Relaxed structures: Pmmn Ag3Sn(100) on Pmc21 AlInN2(100) [wurtzite (11-20)]

1 cell of Ag3Sn(100) on 1 of AlInN2(100), with [001] along [001]; the film is strained by +3.9% and −4.3% in the plane and +0.5% along its normal. The learned potential PET-MAD placed the film on the substrate, for up to three pairs of terminations. DFT then relaxed up to 6 Å on each side of the interface, with the rest of the substrate held and the rest of the film rigid, and the same atoms of each slab alone.

The interface (15 Ag, 12 Al, 12 In, 24 N and 5 Sn atoms), relaxed in r2SCAN+rVV10:
68
Lattice="5.3682 0 0 0 5.7621 0 0 0 44.8" pbc="T T F"
N 1.823 2.096 7.178
N 4.508 3.668 7.176
Al 0.074 2.176 7.491
Al 2.759 3.588 7.492
In 2.658 0.976 8.762
In 5.342 4.79 8.763
N 4.833 1.093 8.884
N 2.15 4.671 8.884
Al 0.015 1.969 10.52
N 1.902 2.084 10.472
N 4.587 3.679 10.471
Al 2.7 3.794 10.52
In 2.688 1.014 12.133
N 4.87 1.093 12.133
In 0.004 4.748 12.133
N 2.185 4.669 12.133
Al 0.011 1.957 13.777
N 1.888 2.109 13.777
N 4.572 3.653 13.777
Al 2.695 3.805 13.777
In 2.688 1.014 15.421
N 4.87 1.093 15.421
In 0.004 4.748 15.421
N 2.185 4.669 15.421
Al 0.011 1.957 17.065
N 1.888 2.109 17.065
N 4.572 3.653 17.065
Al 2.695 3.805 17.065
In 2.688 1.014 18.709
N 4.87 1.093 18.709
In 0.004 4.748 18.709
N 2.185 4.669 18.709
Al 0.011 1.957 20.353
N 1.888 2.109 20.353
N 4.572 3.653 20.353
Al 2.695 3.805 20.353
In 2.674 1.017 22.02
N 4.854 1.092 21.972
N 2.165 4.679 21.963
In 5.354 4.754 22.009
Al 5.345 1.946 23.62
Al 2.663 3.816 23.584
N 1.857 2.121 23.672
N 4.537 3.645 23.659
N 4.768 1.032 25.147
N 2.087 4.754 25.115
In 5.284 4.74 25.326
In 2.633 1.094 25.376
Ag 0.001 1.996 27.142
Sn 2.494 3.931 27.092
Ag 2.477 0.962 28.14
Ag 5.148 4.746 28.062
Ag 1.09 3.251 30.081
Ag 0.786 0.396 30.309
Sn 3.818 2.094 30.282
Ag 3.497 4.956 30.307
Ag 4.547 0.603 32.692
Ag 1.769 2.035 32.693
Ag 4.542 3.471 32.694
Sn 1.862 4.917 32.692
Ag 0.91 0.57 35.106
Sn 3.575 2.039 35.08
Ag 0.911 3.508 35.107
Ag 3.589 4.921 35.099
Ag 4.55 0.591 37.435
Ag 4.543 3.489 37.435
Ag 1.785 2.04 37.494
Sn 1.824 4.922 37.712

The strained slab of Pmmn Ag3Sn(100) alone (15 Ag and 5 Sn atoms), relaxed in r2SCAN+rVV10:
20
Lattice="5.3682 0 0 0 5.7621 0 0 0 23.04" pbc="T T F"
Sn 1.805 4.915 6.569
Ag 4.499 0.591 6.747
Ag 1.74 2.034 6.699
Ag 4.5 3.477 6.748
Ag 0.831 0.569 9.11
Sn 3.479 2.032 9.141
Ag 0.83 3.495 9.113
Ag 3.543 4.913 9.117
Ag 4.495 0.597 11.519
Ag 1.717 2.03 11.52
Ag 4.49 3.465 11.521
Sn 1.81 4.911 11.519
Ag 0.858 0.564 13.932
Sn 3.523 2.034 13.906
Ag 0.859 3.502 13.934
Ag 3.537 4.915 13.926
Ag 4.498 0.585 16.262
Ag 1.733 2.034 16.321
Ag 4.491 3.483 16.262
Sn 1.772 4.916 16.539

The interface (15 Ag, 12 Al, 12 In, 24 N and 5 Sn atoms), relaxed in r2SCAN+rVV10:
68
Lattice="5.3682 0 0 0 5.7621 0 0 0 43.2" pbc="T T F"
In 2.756 0.914 6.611
N 4.811 1.071 6.569
N 2.125 4.695 6.572
In 0.07 4.851 6.609
Al 5.357 1.951 8.131
N 1.869 2.113 8.115
N 4.555 3.653 8.114
Al 2.674 3.813 8.131
In 2.675 1.01 9.794
N 4.859 1.095 9.797
N 2.175 4.669 9.799
In 5.359 4.753 9.795
Al 0.011 1.957 11.43
N 1.888 2.109 11.43
N 4.572 3.653 11.43
Al 2.695 3.805 11.43
In 2.688 1.014 13.074
N 4.87 1.093 13.074
In 0.004 4.748 13.074
N 2.185 4.669 13.074
Al 0.011 1.957 14.718
N 1.888 2.109 14.718
N 4.572 3.653 14.718
Al 2.695 3.805 14.718
In 2.688 1.014 16.362
N 4.87 1.093 16.362
In 0.004 4.748 16.362
N 2.185 4.669 16.362
Al 0.011 1.957 18.006
N 1.888 2.109 18.006
N 4.572 3.653 18.006
Al 2.695 3.805 18.006
In 2.688 1.014 19.65
N 4.87 1.093 19.65
In 0.004 4.748 19.65
N 2.185 4.669 19.65
Al 0.019 1.962 21.271
N 1.9 2.097 21.319
N 4.579 3.661 21.308
Al 2.698 3.799 21.268
N 4.84 1.076 22.89
N 2.158 4.708 22.878
In 2.671 1.025 23.03
In 5.362 4.765 22.968
Al 0.002 1.984 24.433
Al 2.658 3.777 24.416
N 4.497 3.618 24.541
N 1.805 2.177 24.585
Sn 4.801 4.207 26.626
Ag 2.118 5.299 26.746
Ag 4.641 1.202 26.907
Ag 1.98 2.399 26.901
Ag 3.732 2.631 29.217
Sn 1.032 1.095 29.288
Ag 1.14 3.978 29.254
Ag 3.698 5.484 29.276
Ag 4.596 1.105 31.655
Ag 2.001 2.541 31.656
Sn 4.69 3.987 31.654
Ag 2.007 5.434 31.655
Sn 1.035 1.109 34.042
Ag 3.738 2.577 34.069
Ag 1.049 3.991 34.062
Ag 3.738 5.402 34.068
Ag 2.003 2.559 36.397
Ag 2.009 5.423 36.397
Ag 4.613 1.109 36.456
Sn 4.652 3.992 36.675
